Computed properties of Ca2FePbO6 (I4/m)

Ca2FePbO6 was modelled from Sr2FePbO6 (I4/m; itself a constructed crystal) by replacing Sr by Ca.

Structure relaxed by PBEsol in our DFT code. Also run on that structure: the hybrid HSE06 (our DFT code) and LDA+SOC (VASP).

Computing times, on virtual CPUs of a shared AMD EPYC server
Method | k-points | One run
PBEsol (our DFT code) | 8×8×8 | 70 s on 1 CPU
LDA+SOC (VASP) | 8×8×8 | not given
r2SCAN-L (VASP) | 8×8×8 | not given
r2SCAN (VASP) | 8×8×8 | not given
HSE06 (our DFT code) | 8×8×8 | 52 s on 16 CPUs
One run is the wall time to compute the 10-atom cell from scratch, at fixed geometry with those k-points, plus any analysis of its bands, orbitals and charges, which differs between methods.

A machine-learned potential finds that this structure, once disturbed, distorts and gains at least 51 meV per atom. HSE06 tends to make a metal's bands too wide and its moments too large, so a GGA is often nearer to measurement. The density of states is a broadened average over interpolated bands, and can be 20% or more from the value at the Fermi level itself. Bulk Ca2FePbO6 was computed with parallel spins. At its relaxed geometry under PBEsol, the lower of two antiparallel starts ends about 90 meV per magnetic atom lower, so the moment, gap and stability given are not the ground state's.

The crystal is tetragonal (I4/m). Its primitive cell in POSCAR format:
Ca2FePbO6
1.0
-2.7277 2.7277 4.036
2.7277 -2.7277 4.036
2.7277 2.7277 -4.036
O Fe Ca Pb
6 1 2 1
Direct
0.2689 0.2689 0
0.7311 0.7311 0
0.3501 0.192 0.5421
0.6499 0.808 0.4579
0.192 0.6499 0.8419
0.808 0.3501 0.1581
0.5 0.5 0
0.75 0.25 0.5
0.25 0.75 0.5
0 0 0

Property | PBEsol | HSE06 | LDA+SOC
Formation energy (eV/atom) | −1.847 | n/a | n/a
Spin moment per atom (μB) | 0.26 | 0.40 | 0.22
Volume per atom (Å³) | 12.01 | n/a | n/a
Density of states at E_F (states/eV per atom) | 0.49 | 0.06 | 0.55

It has no band gap in PBEsol, and the states at the Fermi level are mainly Fe d. It has none in HSE06 either. The machine-learned potential CHGNet 0.3.0 disagrees on the volume per atom, giving 12.92 Å³. PBEsol+DMFT in the program w2dynamics has no result, as its moments came out too far above those with which the cell was relaxed.

At 0 K, PBEsol finds it unstable in this magnetic order.